Relaxed structures from a DFT study of these cases:
- (cyclopentadienyl)trimethoxohafnium adsorbed on a full inhibitor layer of bis(dimethylamino)dimethylsilane (bound by SiMe2(NMe2)2 + H* → SiC4H12N* + C2H7N; 2.1 per nm²) on amorphous SiO2 with 4.1 OH per nm²
- the reaction O-H* + HfCp(OMe)3 → O-Hf(C5H5)(OMe)2* + MeOH (HfCp(OMe)3 = (cyclopentadienyl)trimethoxohafnium) at a full inhibitor layer of bis(dimethylamino)dimethylsilane (bound by SiMe2(NMe2)2 + H* → SiC4H12N* + C2H7N; 2.1 per nm²) on amorphous SiO2 with 4.1 OH per nm²
- the reaction O-[C4H12NSi]* + HfCp(OMe)3 → O-Hf(C5H5)(OMe)2* + [C4H12NSi]OMe (HfCp(OMe)3 = (cyclopentadienyl)trimethoxohafnium) at a full inhibitor layer of bis(dimethylamino)dimethylsilane (bound by SiMe2(NMe2)2 + H* → SiC4H12N* + C2H7N; 2.1 per nm²) on amorphous SiO2 with 4.1 OH per nm²
- (cyclopentadienyl)trimethoxohafnium adsorbed on a full inhibitor layer of bis(dimethylamino)dimethylsilane (bound by SiMe2(NMe2)2 + H* → SiC4H12N* + C2H7N; 2.1 per nm²), less one molecule per cell, on amorphous SiO2 with 4.1 OH per nm²
- the reaction O-H* + HfCp(OMe)3 → O-Hf(C5H5)(OMe)2* + MeOH (HfCp(OMe)3 = (cyclopentadienyl)trimethoxohafnium) at a full inhibitor layer of bis(dimethylamino)dimethylsilane (bound by SiMe2(NMe2)2 + H* → SiC4H12N* + C2H7N; 2.1 per nm²), less one molecule per cell, on amorphous SiO2 with 4.1 OH per nm²
- the reaction O-[C4H12NSi]* + HfCp(OMe)3 → O-Hf(C5H5)(OMe)2* + [C4H12NSi]OMe (HfCp(OMe)3 = (cyclopentadienyl)trimethoxohafnium) at a full inhibitor layer of bis(dimethylamino)dimethylsilane (bound by SiMe2(NMe2)2 + H* → SiC4H12N* + C2H7N; 2.1 per nm²), less one molecule per cell, on amorphous SiO2 with 4.1 OH per nm²

They can include metastable forms and reference structures, such as a clean host or a free molecule. Learned potentials proposed many of the starting structures, and made any amorphous part.

A slab (C16H48HfN2O63Si31), relaxed in r2SCAN+rVV10 with the first 34 atoms held:
161
Lattice="12.0481 0 0 -0.1842 12.0409 0 0 0 30" pbc="T T F"
H 6.495 8.504 6
H 1.397 2.37 6.221
H 5.891 4.253 6.189
H 11.44 11.547 6.235
O 0.269 11.591 6.618
O 0.771 2.226 6.933
O 8.161 3.645 7.092
H 10.633 4.226 7.212
Si 6.606 3.958 7.436
Si 6.571 8.685 7.449
Si 0.771 0.764 7.654
O 7.192 10.182 7.744
H 2.94 4.14 7.884
Si 9.444 3.98 8.027
O 5.941 2.668 8.148
O 7.549 7.546 8.092
O 5.076 8.57 8.086
O 2.237 0.405 8.21
O 6.488 5.182 8.481
O 9.145 0.083 8.704
O 11.695 0.874 8.784
O 9.067 5.368 8.81
O 3.884 10.753 8.875
O 9.703 2.679 8.951
Si 7.654 6.183 8.968
Si 7.948 10.878 9.001
Si 3.326 0.06 9.346
Si 10.2 1.178 9.301
Si 4.285 9.267 9.312
O 8.806 9.659 9.647
O 2.968 8.441 9.835
O 6.863 11.426 10.101
O 5.329 9.28 10.562
O 2.308 11.819 10.685
Si 3.015 4.308 9.344
O 2.973 5.898 9.523
O 4.473 1.169 9.667
Si 5.373 2.518 9.672
O 4.395 3.757 9.988
O 1.815 3.601 10.18
O 7.282 6.488 10.501
Si 2.818 7.044 10.626
O 6.562 2.632 10.801
O 10.361 1.064 10.897
Si 9.21 9.468 11.206
O 1.401 6.817 11.394
O 10.703 9.995 11.413
O 11.765 3.231 11.592
O 4.117 7.07 11.612
Si 1.331 3.327 11.704
O 9.013 7.958 11.724
Si 7.116 11.475 11.706
O 9.112 3.136 11.85
Si 7.654 7.096 11.941
Si 4.968 8.429 11.933
O 8.005 0.84 11.998
Si 10.521 2.276 11.954
Si 7.645 2.402 11.992
Si 2.023 0.318 12.13
O 8.184 10.341 12.105
O 2.027 1.949 12.236
O 0.314 11.887 12.281
O 6.409 7.983 12.522
O 1.691 4.588 12.688
Si 11.501 10.593 12.683
O 5.889 11.348 12.749
Si 1.151 6.126 12.863
O 4.001 9.296 12.889
O 7.931 5.912 12.976
O 0.476 9.402 13.071
H 5.022 5.701 13.291
O 2.744 11.649 13.27
O 10.797 1.732 13.437
O 7.17 2.704 13.509
O 11.719 6.094 13.535
H 9.427 3.954 13.568
H 5.228 4.021 13.764
O 1.929 7.185 13.847
O 10.44 11.123 13.801
Si 3.368 10.324 13.977
C 4.857 4.989 14.099
H 3.777 4.911 14.24
Si 1.142 8.564 14.289
H 7.923 10.173 14.396
Si 5.976 11.286 14.408
Si 10.397 0.557 14.494
O 9.403 4.333 14.457
Si 8.539 5.712 14.469
O 8.834 0.861 14.788
O 9.568 6.925 14.808
Si 7.512 1.807 14.855
O 2.27 9.551 14.897
O 7.103 10.239 14.896
O 6.312 0.735 14.994
Si 11.175 6.686 15.003
O 4.552 10.773 14.959
O -0.101 8.133 15.219
H 0.398 3.291 15.35
O 7.328 5.571 15.52
H 5.663 8.03 15.474
H 4.648 2.903 15.618
H 2.095 3.669 15.61
H 1.553 1.991 15.656
Si 5.65 5.561 15.668
O 11.323 0.503 15.796
C 1.285 3.015 15.929
H 4.066 7.411 15.905
H 7.61 3.705 16.041
O 7.533 2.747 16.146
C 5.138 7.296 16.092
O 11.499 5.832 16.302
H 10.43 3.433 16.383
H 11.384 1.17 16.518
C 4.752 3.11 16.682
H 1.959 5.882 16.722
N 5.24 4.459 16.913
H 7.772 7.561 16.88
H 9.504 2.102 17.093
H 5.435 2.368 17.1
H 3.773 2.95 17.137
H 5.326 7.561 17.134
C 10.189 2.919 17.313
H 2.96 4.643 17.495
H 11.255 9.374 17.489
Si 0.886 3.115 17.748
C 2.181 5.381 17.667
H 1.61 8.226 17.67
H 8.838 8.726 17.665
C 8.381 7.734 17.767
N 11.388 2.381 17.95
O 9.344 6.732 17.897
H 9.658 3.621 17.965
O 0.978 4.77 18.187
C 5.701 4.663 18.272
Hf 11.193 6.305 18.293
C 11.617 8.801 18.33
H 6.108 5.669 18.398
H 2.558 6.098 18.39
C 0.835 8.18 18.42
H 6.492 3.947 18.536
H 7.72 7.752 18.644
H 2.199 1.208 18.664
H 10.197 0.988 18.949
C 2.038 2.255 18.93
H 3.012 2.738 18.985
H 4.885 4.538 18.997
C 11.041 1.65 19.168
H 11.869 1.029 19.503
C 10.91 8.516 19.524
O 10.675 4.956 19.625
C 0.901 7.506 19.666
H 9.901 8.824 19.749
H 1.608 2.292 19.933
H 8.628 5.161 19.852
H 10.747 2.325 19.978
H 1.729 6.931 20.05
C 11.731 7.721 20.346
C 9.525 4.882 20.421
H 9.389 3.862 20.8
H 9.598 5.552 21.289
H 11.464 7.31 21.308

A slab (C11H33HfNO62Si30), relaxed in r2SCAN+rVV10 with the first 34 atoms held:
138
Lattice="12.0481 0 0 -0.1842 12.0409 0 0 0 30" pbc="T T F"
H 6.495 8.504 6
H 1.397 2.37 6.221
H 5.891 4.253 6.189
H 11.44 11.547 6.235
O 0.269 11.591 6.618
O 0.771 2.226 6.933
O 8.161 3.645 7.092
H 10.633 4.226 7.212
Si 6.606 3.958 7.436
Si 6.571 8.685 7.449
Si 0.771 0.764 7.654
O 7.192 10.182 7.744
H 2.94 4.14 7.884
Si 9.444 3.98 8.027
O 5.941 2.668 8.148
O 7.549 7.546 8.092
O 5.076 8.57 8.086
O 2.237 0.405 8.21
O 6.488 5.182 8.481
O 9.145 0.083 8.704
O 11.695 0.874 8.784
O 9.067 5.368 8.81
O 3.884 10.753 8.875
O 9.703 2.679 8.951
Si 7.654 6.183 8.968
Si 7.948 10.878 9.001
Si 3.326 0.06 9.346
Si 10.2 1.178 9.301
Si 4.285 9.267 9.312
O 8.806 9.659 9.647
O 2.968 8.441 9.835
O 6.863 11.426 10.101
O 5.329 9.28 10.562
O 2.308 11.819 10.685
Si 3.018 4.301 9.33
O 3.026 5.896 9.467
O 4.47 1.163 9.658
Si 5.363 2.513 9.665
O 4.383 3.745 9.99
O 1.802 3.611 10.152
O 7.311 6.456 10.52
Si 2.852 7.025 10.577
O 6.534 2.619 10.793
O 10.347 1.09 10.901
Si 9.176 9.476 11.223
O 1.405 6.798 11.276
O 11.725 3.277 11.534
O 10.651 10.029 11.492
O 4.126 7.043 11.593
Si 1.294 3.323 11.665
O 9.001 7.965 11.745
Si 7.092 11.503 11.708
O 9.04 3.183 11.764
Si 10.45 2.361 11.902
Si 4.973 8.405 11.924
O 7.978 0.864 12.029
Si 7.607 2.434 11.995
Si 7.668 7.064 11.968
Si 1.996 0.3 12.129
O 8.136 10.345 12.111
O 1.964 1.936 12.21
O 0.299 11.851 12.317
O 6.405 7.945 12.522
O 1.666 4.586 12.646
Si 1.142 6.132 12.736
O 5.844 11.379 12.728
Si 11.418 10.629 12.779
O 4.002 9.27 12.88
O 7.976 5.911 13.039
O 11.661 6.167 13.293
O 0.271 9.388 13.29
O 2.715 11.612 13.26
O 10.714 1.872 13.411
O 7.086 2.764 13.489
H 4.965 5.476 13.559
O 1.902 7.179 13.737
O 10.373 11.264 13.861
Si 3.356 10.292 13.965
H 9.976 3.976 14.342
Si 1.122 8.496 14.34
H 5.023 3.946 14.419
H 7.911 10.303 14.352
Si 5.929 11.346 14.388
Si 10.313 0.721 14.491
C 4.743 4.996 14.515
Si 8.484 5.695 14.567
H 3.662 5.049 14.664
O 8.758 1.013 14.814
O 9.144 4.211 14.762
Si 7.391 1.898 14.86
Si 11.251 6.521 14.857
O 9.653 6.797 14.878
O 2.271 9.492 14.884
O 7.111 10.363 14.883
O 4.53 10.772 14.944
O 6.207 0.804 14.959
H 5.558 8.128 15.017
O 0.016 7.863 15.351
O 7.279 5.763 15.609
O 11.245 0.825 15.793
O 11.663 5.276 15.782
Si 5.627 5.854 15.901
C 5.268 7.671 15.965
H 4.208 7.873 16.132
O 7.27 2.786 16.195
H 7.854 3.55 16.244
H 11.101 1.597 16.38
H 4.573 3.273 16.602
H 5.84 8.196 16.732
N 5.166 5.135 17.388
H 2.268 5.229 17.359
O 10.545 2.833 17.485
H 8.582 7.394 17.454
C 4.793 3.742 17.559
Hf 11.195 4.685 17.608
H 9.23 1.263 17.712
O 9.612 5.69 17.936
H 5.589 3.158 18.034
H 3.902 3.676 18.194
C 1.557 5.146 18.17
C 9.71 2.037 18.315
C 8.93 6.849 18.335
H 0.838 7.241 18.405
H 5.585 6.845 18.54
H 1.574 2.967 18.637
C 5.336 5.792 18.667
C 0.806 6.21 18.727
H 8.923 2.646 18.771
C 1.197 3.957 18.846
H 8.065 6.579 18.945
H 9.586 7.504 18.919
H 10.303 1.559 19.1
H 6.13 5.321 19.267
H 4.409 5.732 19.253
C 0.224 4.285 19.824
C -0.011 5.679 19.753
H 11.337 6.234 20.357
H 11.792 3.592 20.499
